Relaxed crystal structures

NaPt4Si4 (I422), no spin, relaxed in r2SCAN:
{"group": "I422", "cell": {"a": 8.238, "c": 4.768}, "sites": [["Na", "2a", 0, 0, 0], ["Pt", "8j", 0.3781, 0.8781, 0.25], ["Si", "8j", 0.1774, 0.6774, 0.25]]}

Cs2Pt4Ge3Si (Amm2), relaxed in r2SCAN:
{"group": "Amm2", "cell": {"a": 5.597, "b": 6.358, "c": 14.682}, "sites": [["Cs", "2a", 0, 0, 0], ["Cs", "2b", 0.5, 0, 0.4995], ["Pt", "8f", 0.2491, 0.2462, 0.2524], ["Si", "2a", 0, 0, 0.3309], ["Ge", "2a", 0, 0, 0.6635], ["Ge", "2b", 0.5, 0, 0.8395], ["Ge", "2b", 0.5, 0, 0.1609]]}

Cs2Pt4Ge3Si (P-4m2), relaxed in r2SCAN:
{"group": "P-4m2", "cell": {"a": 4.32, "c": 14.038}, "sites": [["Si", "1a", 0, 0, 0], ["Ge", "1b", 0.5, 0.5, 0], ["Pt", "1c", 0.5, 0.5, 0.5], ["Pt", "1d", 0, 0, 0.5], ["Pt", "2g", 0, 0.5, 0.0767], ["Cs", "2g", 0, 0.5, 0.7532], ["Ge", "2g", 0, 0.5, 0.4104]]}

Cs2Pt4Ge3Si (Cmcm), relaxed in r2SCAN:
{"group": "Cmcm", "cell": {"a": 5.584, "b": 14.667, "c": 12.799}, "sites": [["Cs", "4c", 0, -0.0046, 0.25], ["Cs", "4b", 0, 0.5, 0], ["Pt", "16h", 0.249, 0.2495, 0.3729], ["Si", "4c", 0, 0.3273, 0.25], ["Ge", "4c", 0, 0.658, 0.25], ["Ge", "8f", 0, 0.1627, 0.501]]}

Cs2Pt4Ge3Si (Pnma), relaxed in r2SCAN:
{"group": "Pnma", "cell": {"a": 12.627, "b": 5.584, "c": 14.751}, "sites": [["Cs", "4c", 0.0012, 0.25, 0.2352], ["Cs", "4c", 0.2488, 0.25, 0.7539], ["Pt", "8d", 0.1156, 0.0007, 0.4987], ["Pt", "8d", 0.1466, 0.5004, 0.0004], ["Ge", "4c", 0.0004, 0.25, 0.9317], ["Ge", "4c", 0.0006, 0.25, 0.5993], ["Ge", "4c", 0.266, 0.25, 0.0956], ["Si", "4c", 0.2358, 0.25, 0.4166]]}
